Relaxed crystal structures

Na3TmSi2O7 (P63), relaxed in r2SCAN:
{"group": "P6_3", "cell": {"a": 9.349, "c": 13.652}, "sites": [["Na", "2a", 0, 0, 0], ["Na", "2b", "1/3", "2/3", 0.2212], ["Na", "2b", "1/3", "2/3", 0.7491], ["Na", "6c", 0.0163, 0.6854, 0.5892], ["Na", "6c", 0.0141, 0.683, 0.9123], ["Tm", "2a", 0, 0, 0.2503], ["Tm", "2b", "1/3", "2/3", 0.5184], ["Tm", "2b", "1/3", "2/3", 0.9786], ["Si", "6c", 0.0194, 0.6719, 0.1413], ["Si", "6c", 0.0192, 0.6723, 0.3603], ["O", "6c", 0.0447, 0.1961, 0.6402], ["O", "6c", 0.0487, 0.1983, 0.8594], ["O", "6c", 0.1025, 0.6808, 0.251], ["O", "6c", 0.1259, 0.5155, 0.8797], ["O", "6c", 0.1266, 0.5148, 0.6207], ["O", "6c", 0.1692, 0.7304, 0.4384], ["O", "6c", 0.1742, 0.7282, 0.0666]]}

NaSiBO4 (P1), relaxed in r2SCAN:
{"group": "P1", "cell": {"a": 7.705, "b": 8.027, "c": 4.647, "alpha": 90.21, "beta": 93.1, "gamma": 89.75}, "sites": [["Na", "1a", 0.4927, 0, 0.2579], ["Na", "1a", 0.5129, 0.4987, 0.7419], ["Na", "1a", 0.028, 0.9934, 0.2161], ["Na", "1a", 0.9699, 0.4979, 0.8102], ["B", "1a", 0.172, 0.8374, 0.7362], ["Si", "1a", 0.802, 0.332, 0.288], ["Si", "1a", 0.7907, 0.8404, 0.7416], ["B", "1a", 0.1816, 0.3369, 0.2805], ["B", "1a", 0.6842, 0.6687, 0.2292], ["Si", "1a", 0.2907, 0.1705, 0.7893], ["B", "1a", 0.6676, 0.1699, 0.7983], ["Si", "1a", 0.3028, 0.6698, 0.225], ["O", "1a", 0.2489, 0.1903, 0.4448], ["O", "1a", 0.7198, 0.684, 0.5441], ["O", "1a", 0.7158, 0.2957, 0.5891], ["O", "1a", 0.2504, 0.806, 0.4624], ["O", "1a", 0.2942, 0.4812, 0.3463], ["O", "1a", 0.6679, 1.002, 0.6741], ["O", "1a", 0.2602, 0.9786, 0.8844], ["O", "1a", 0.7158, 0.4965, 0.1361], ["O", "1a", 0.1728, 0.2963, 0.9708], ["O", "1a", 0.7948, 0.7844, 0.078], ["O", "1a", 0.1821, 0.6915, 0.9279], ["O", "1a", 0.7848, 0.1769, 0.0616], ["O", "1a", 0.4913, 0.2136, 0.8844], ["O", "1a", 0.5015, 0.7101, 0.1463], ["O", "1a", 0.9884, 0.8889, 0.6756], ["O", "1a", 0.0048, 0.3768, 0.3617]]}

Na2Si(PO4)2 (P-3), relaxed in r2SCAN:
{"group": "P-3", "cell": {"a": 4.641, "c": 8.185}, "sites": [["Na", "2d", "1/3", "2/3", 0.3545], ["Si", "1a", 0, 0, 0], ["P", "2d", "1/3", "2/3", 0.8121], ["O", "2d", "1/3", "2/3", 0.6277], ["O", "6g", 0.0467, 0.3296, 0.8726]]}

NaSiBO4 (Cc), relaxed in r2SCAN:
{"group": "Cc", "cell": {"a": 4.633, "b": 8.021, "c": 7.804, "beta": 88.72}, "sites": [["Na", "4a", 0, -0.0039, 0.25], ["Si", "4a", 0.9743, 0.3499, 0.0291], ["B", "4a", 0.9751, 0.6936, 0.909], ["O", "4a", 0.8767, 0.5407, -0.0058], ["O", "4a", 0.7878, 0.2208, 0.9153], ["O", "4a", 0.319, 0.3358, -0.0116], ["O", "4a", 0.8948, 0.3089, 0.2271]]}

NaSiBO4 (Cc), relaxed in r2SCAN:
{"group": "Cc", "cell": {"a": 4.589, "b": 8.121, "c": 7.749, "beta": 90.31}, "sites": [["Na", "4a", 0.99, 0.0159, 0.25], ["Si", "4a", 0.9823, 0.3349, 0.0463], ["B", "4a", 0.9823, 0.6623, 0.9262], ["O", "4a", 0.8384, 0.5069, 0.9788], ["O", "4a", 0.7369, 0.1915, 1.0372], ["O", "4a", 0.2702, 0.2964, 0.9343], ["O", "4a", 0.087, 0.3483, 0.2463]]}

NaSiBO4 (P21/c), relaxed in r2SCAN:
{"group": "P2_1/c", "cell": {"a": 8.005, "b": 7.861, "c": 9.366, "beta": 90}, "sites": [["Na", "4e", 0.2652, -0.0139, 0.1304], ["Na", "4e", 0.2142, -0.0054, 0.6109], ["Si", "4e", 0.053, 0.7991, 0.8701], ["Si", "4e", 0.5751, 0.7869, 0.622], ["B", "4e", 0.9006, 0.8262, 0.1253], ["B", "4e", 0.3888, 0.827, 0.3715], ["O", "4e", 0.2327, 0.7391, 0.81], ["O", "4e", 0.8977, 0.7412, 0.7697], ["O", "4e", 0.0182, 0.728, 0.0314], ["O", "4e", 0.7321, 0.6761, 0.5625], ["O", "4e", 0.4132, 0.7601, 0.5177], ["O", "4e", 0.529, 0.7175, 0.7801], ["O", "4e", 0.038, 0.0015, 0.8623], ["O", "4e", 0.6318, 0.9846, 0.622]]}

NaSiBO4 (Pca21), relaxed in r2SCAN:
{"group": "Pca2_1", "cell": {"a": 9.472, "b": 4.771, "c": 13.181}, "sites": [["Na", "4a", 0.0229, 0.047, 0], ["Na", "4a", 0.213, 0.5693, 0.2477], ["B", "4a", 0.0253, 0.9478, 0.7489], ["B", "4a", 0.2211, 0.5497, 0.9978], ["Si", "4a", 0.0317, 0.4433, 0.6226], ["Si", "4a", 0.226, 0.0507, 0.3744], ["O", "4a", 0.0083, 0.8679, 0.1627], ["O", "4a", -0.0012, 0.3451, 0.2165], ["O", "4a", 0.0697, 0.5091, 0.0244], ["O", "4a", 0.0658, 0.9883, 0.3368], ["O", "4a", 0.194, 0.477, 0.5872], ["O", "4a", 0.1735, 0.986, 0.7781], ["O", "4a", 0.2452, 0.849, 0.9715], ["O", "4a", 0.2459, 0.3736, 0.4094]]}

Na4Zr2Si3O12 (R-3c), relaxed in r2SCAN:
{"group": "R-3c", "cell": {"a": 9.224, "c": 21.989}, "sites": [["Na", "6b", 0, 0, 0], ["Na", "18e", 0.6325, 0, 0.25], ["Zr", "12c", 0, 0, 0.146], ["Si", "18e", 0.2978, 0, 0.25], ["O", "36f", 0.1881, 0.9879, 0.1902], ["O", "36f", 0.1843, 0.1668, 0.083]]}

NaSiBO4 (I-4), relaxed in r2SCAN:
{"group": "I-4", "cell": {"a": 4.696, "c": 6.799}, "sites": [["Na", "2a", 0, 0, 0], ["Si", "2b", 0, 0, 0.5], ["B", "2c", 0, 0.5, 0.25], ["O", "8g", 0.1152, 0.2653, 0.3692]]}
